Relaxed structures: I41md NbP(001) on Pnma CaMnO3(010)

5 cells of NbP(001) on 2 of CaMnO3(010), with [120] along [101]; the film is strained by +0.2% and −0.5% in the plane and +0.3% along its normal. The learned potential PET-MAD placed the film on the substrate, for up to three pairs of terminations. DFT then relaxed up to 6 Å on each side of the interface, with the rest of the substrate held and the rest of the film rigid, and the same atoms of each slab alone.

The interface (24 Ca, 24 Mn, 25 Nb, 72 O and 25 P atoms), relaxed in r2SCAN+rVV10:
170
Lattice="5.2433 5.2808 0 -5.2433 5.2808 0 0 0 50.4" pbc="T T F"
O 2.388 2.697 7.641
O -5.009 5.338 7.641
O 0.234 5.338 7.641
O 2.389 7.978 7.641
Ca 0.059 2.459 7.801
Ca -2.675 5.099 7.8
Ca 2.569 5.099 7.8
Ca 0.059 7.74 7.801
O -1.102 3.755 9.299
O -1.52 6.395 9.301
O 3.724 6.395 9.301
O -1.102 9.036 9.299
Mn -2.615 2.638 9.488
Mn -0.007 5.278 9.487
Mn 5.237 5.278 9.487
Mn -2.615 7.918 9.488
O -3.722 4.171 9.75
O 1.521 4.171 9.75
O 1.101 1.531 9.751
O 1.101 6.812 9.751
O -2.286 2.578 11.378
Ca 0.028 2.832 11.385
O -0.336 5.217 11.378
O 4.908 5.217 11.378
Ca -2.65 5.472 11.385
Ca 2.594 5.472 11.385
O -2.286 7.859 11.378
Ca 0.028 8.113 11.385
O 1.099 1.53 12.977
O -3.72 4.17 12.977
O 1.523 4.17 12.977
O 1.099 6.811 12.977
Mn 0 0 13.238
Mn -2.622 2.64 13.238
Mn 2.622 2.64 13.238
Mn 0 5.281 13.238
O -1.099 3.751 13.5
O -1.523 6.391 13.5
O 3.72 6.391 13.5
O -1.098 9.031 13.5
Ca -0.039 2.431 15.091
O 2.27 2.692 15.091
Ca -2.583 5.072 15.091
Ca 2.66 5.072 15.091
O -4.891 5.333 15.091
O 0.352 5.333 15.091
Ca -0.039 7.712 15.091
O 2.27 7.973 15.091
O -1.099 3.751 16.681
O -1.523 6.391 16.681
O 3.72 6.391 16.681
O -1.098 9.031 16.681
Mn 0 0 16.943
Mn -2.622 2.64 16.943
Mn 2.622 2.64 16.943
Mn 0 5.281 16.943
O 1.099 1.53 17.205
O -3.72 4.17 17.205
O 1.523 4.17 17.205
O 1.099 6.811 17.205
O -2.27 2.588 18.796
Ca 0.039 2.849 18.796
O -0.352 5.229 18.796
O 4.891 5.229 18.796
Ca -2.66 5.49 18.796
Ca 2.583 5.49 18.796
O -2.27 7.869 18.796
Ca 0.039 8.13 18.796
O 1.099 1.53 20.386
O -3.72 4.17 20.386
O 1.523 4.17 20.386
O 1.099 6.811 20.386
Mn 0 0 20.648
Mn -2.622 2.64 20.648
Mn 2.622 2.64 20.648
Mn 0 5.281 20.648
O -1.099 3.751 20.91
O -1.523 6.391 20.91
O 3.72 6.391 20.91
O -1.098 9.031 20.91
Ca -0.039 2.431 22.5
O 2.27 2.692 22.5
Ca -2.583 5.072 22.5
Ca 2.66 5.072 22.5
O -4.891 5.333 22.5
O 0.352 5.333 22.5
Ca -0.039 7.712 22.5
O 2.27 7.973 22.5
O -1.105 3.744 24.087
O -1.528 6.39 24.143
O 3.718 6.37 24.098
O -1.09 9.009 24.115
Mn 2.621 2.655 24.346
Mn -0.005 5.281 24.339
Mn 2.625 7.904 24.335
Mn -0.006 10.547 24.335
O 1.132 1.495 24.627
O -3.738 4.131 24.649
O 1.512 4.163 24.617
O 1.107 6.789 24.659
Ca 0.023 2.829 26.043
Ca -2.626 5.471 26.071
O -2.235 2.544 26.187
O -0.334 5.176 26.209
O 4.906 5.226 26.189
Ca 2.564 5.475 26.153
Ca 0.015 8.126 26.153
O -2.348 7.959 26.277
Mn 0.15 0.151 28.016
O 1.074 6.919 28.049
Mn -2.548 2.611 28.061
O -3.511 4.281 28.104
Mn -0.246 5.474 28.114
O 0.801 2.046 28.201
Mn 2.495 2.851 28.175
O 1.445 4.45 28.646
O 3.503 6.188 28.702
O -1.931 6.386 28.665
O -1.122 3.755 28.79
O -1.11 8.895 28.849
Nb 1.734 6.211 30.008
Nb 0.514 3.127 30.066
Nb -2.683 4.422 30.056
Nb 4.489 5.199 30.38
Nb -1.509 7.467 30.375
P -1.623 2.191 31.224
P -0.49 5.292 31.188
P -3.784 6.358 31.193
P 0.65 8.43 31.164
P 2.482 4.18 31.325
Nb 2.078 2.609 33.146
Nb -1.041 3.702 33.1
Nb -4.199 4.758 33.093
Nb 3.133 5.824 33.132
Nb 0.027 6.861 33.095
P -0.016 1.575 34.076
P 1.043 4.751 34.083
P -2.092 5.8 34.059
P 2.103 7.939 34.077
P -1.048 8.971 34.066
Nb -1.575 2.108 35.981
Nb 2.62 4.221 35.981
Nb -0.526 5.277 35.981
Nb -3.672 6.333 35.981
Nb 0.523 8.445 35.981
P 0.524 3.165 36.928
P -2.622 4.221 36.928
P 4.719 5.277 36.928
P 1.573 6.334 36.928
P -1.573 7.39 36.928
Nb 0.004 1.579 38.818
Nb 1.052 4.748 38.818
Nb -2.093 5.804 38.818
Nb 2.101 7.917 38.818
Nb -1.045 8.973 38.818
P 2.1 2.636 39.788
P -1.046 3.692 39.788
P -4.192 4.748 39.788
P 3.149 5.805 39.788
P 0.003 6.861 39.788
Nb 0.529 3.16 41.727
Nb -2.617 4.216 41.727
Nb 4.724 5.272 41.727
Nb 1.578 6.328 41.727
Nb -1.568 7.384 41.727
P -1.57 2.104 42.614
P 2.625 4.216 42.614
P -0.521 5.272 42.614
P -3.667 6.328 42.614
P 0.527 8.441 42.614

The strained slab of I41md NbP(001) alone (25 Nb and 25 P atoms), relaxed in r2SCAN+rVV10:
50
Lattice="5.2433 5.2808 0 -5.2433 5.2808 0 0 0 25.6" pbc="T T F"
Nb 0.291 3.23 6.636
Nb -2.855 4.286 6.636
Nb 4.486 5.342 6.636
Nb 1.34 6.399 6.636
Nb -1.806 7.455 6.636
P -1.806 2.174 7.468
P 2.388 4.286 7.468
P -0.758 5.343 7.468
P -3.904 6.399 7.468
P 0.291 8.511 7.468
Nb 1.864 2.703 9.381
Nb -1.282 3.759 9.381
Nb -4.428 4.815 9.381
Nb 2.913 5.871 9.381
Nb -0.233 6.927 9.381
P -0.233 1.647 10.339
P 0.815 4.815 10.339
P -2.331 5.871 10.339
P 1.864 7.984 10.339
P -1.282 9.04 10.339
Nb -1.806 2.175 12.235
Nb 2.388 4.287 12.235
Nb -0.758 5.343 12.235
Nb -3.904 6.399 12.235
Nb 0.291 8.512 12.235
P 0.293 3.232 13.182
P -2.853 4.288 13.182
P 4.487 5.344 13.182
P 1.341 6.4 13.182
P -1.805 7.456 13.182
Nb -0.228 1.646 15.072
Nb 0.821 4.814 15.072
Nb -2.325 5.871 15.072
Nb 1.869 7.983 15.072
Nb -1.277 9.039 15.072
P 1.869 2.703 16.042
P -1.277 3.759 16.042
P -4.423 4.815 16.042
P 2.917 5.871 16.042
P -0.229 6.927 16.042
Nb 0.298 3.226 17.98
Nb -2.848 4.282 17.98
Nb 4.492 5.338 17.98
Nb 1.347 6.395 17.98
Nb -1.8 7.451 17.98
P -1.802 2.17 18.867
P 2.393 4.282 18.867
P -0.753 5.339 18.867
P -3.899 6.395 18.867
P 0.296 8.507 18.867
